Relaxed crystal structures

Ag2BeI4 (I-42m), relaxed in r2SCAN+rVV10:
{"group": "I-42m", "cell": {"a": 6.367, "c": 11.707}, "sites": [["Ag", "4d", 0, 0.5, 0.25], ["Be", "2a", 0, 0, 0], ["I", "8i", 0.2309, 0.2309, 0.1066]]}

AgI (P63mc), relaxed in r2SCAN+rVV10:
{"group": "P6_3mc", "cell": {"a": 4.605, "c": 7.538}, "sites": [["Ag", "2b", "1/3", "2/3", 0], ["I", "2b", "1/3", "2/3", 0.3742]]}

AgI (P-3m1), relaxed in r2SCAN+rVV10:
{"group": "P-3m1", "cell": {"a": 4.44, "c": 7.471}, "sites": [["Ag", "2d", "1/3", "2/3", 0.6019], ["I", "2d", "1/3", "2/3", 0.2188]]}

AgI (P4/nmm), relaxed in r2SCAN+rVV10:
{"group": "P4/nmm", "origin": 1, "cell": {"a": 4.394, "c": 6.44}, "sites": [["Ag", "2a", 0, 0, 0], ["I", "2c", 0, 0.5, 0.2912]]}

BeI2 (I-42d), relaxed in r2SCAN+rVV10:
{"group": "I-42d", "cell": {"a": 6.021, "c": 10.604}, "sites": [["Be", "4a", 0, 0, 0], ["I", "8d", 0.2257, 0.25, 0.125]]}

AgI (Fm-3m), relaxed in r2SCAN+rVV10:
{"group": "Fm-3m", "cell": {"a": 6.07}, "sites": [["Ag", "4a", 0, 0, 0], ["I", "4b", 0.5, 0.5, 0.5]]}

AgI (P63/mmc), relaxed in r2SCAN+rVV10:
{"group": "P6_3/mmc", "cell": {"a": 4.401, "c": 6.744}, "sites": [["Ag", "2a", 0, 0, 0], ["I", "2c", "1/3", "2/3", 0.25]]}

AgI (I4/mmm), relaxed in r2SCAN+rVV10:
{"group": "I4/mmm", "cell": {"a": 4.251, "c": 20.355}, "sites": [["Ag", "4d", 0, 0.5, 0.25], ["Ag", "2b", 0, 0, 0.5], ["I", "2a", 0, 0, 0], ["I", "4e", 0, 0, 0.3463]]}

AgI3 (R-3m), relaxed in PBE:
{"group": "R-3m", "cell": {"a": 4.604, "c": 26.934}, "sites": [["Ag", "3a", 0, 0, 0], ["I", "3b", 0, 0, 0.5], ["I", "6c", 0, 0, 0.3902]]}

AgI3 (R-3m), relaxed in r2SCAN+rVV10:
{"group": "R-3m", "cell": {"a": 4.42, "c": 27.109}, "sites": [["Ag", "3a", 0, 0, 0], ["I", "3b", 0, 0, 0.5], ["I", "6c", 0, 0, 0.3918]]}

AgI2 (R-3m), relaxed in PBE:
{"group": "R-3m", "cell": {"a": 4.672, "c": 41.779}, "sites": [["Ag", "6c", 0, 0, 0.1888], ["I", "6c", 0, 0, 0.0325], ["I", "6c", 0, 0, 0.1188]]}

AgI2 (P-6m2), relaxed in PBE:
{"group": "P-6m2", "cell": {"a": 4.56, "c": 12.316}, "sites": [["Ag", "2g", 0, 0, 0.1385], ["I", "1c", "1/3", "2/3", 0], ["I", "2i", "2/3", "1/3", 0.2596], ["I", "1f", "2/3", "1/3", 0.5]]}

Ag3I5 (R-3m), relaxed in r2SCAN+rVV10:
{"group": "R-3m", "cell": {"a": 4.405, "c": 47.343}, "sites": [["Ag", "3a", 0, 0, 0], ["Ag", "6c", 0, 0, 0.072], ["I", "3b", 0, 0, 0.5], ["I", "6c", 0, 0, 0.438], ["I", "6c", 0, 0, 0.2979]]}

AgI2 (R-3m), relaxed in r2SCAN+rVV10:
{"group": "R-3m", "cell": {"a": 4.373, "c": 37.494}, "sites": [["Ag", "6c", 0, 0, 0.2864], ["I", "3a", 0, 0, 0], ["I", "3b", 0, 0, 0.5], ["I", "6c", 0, 0, 0.4217]]}
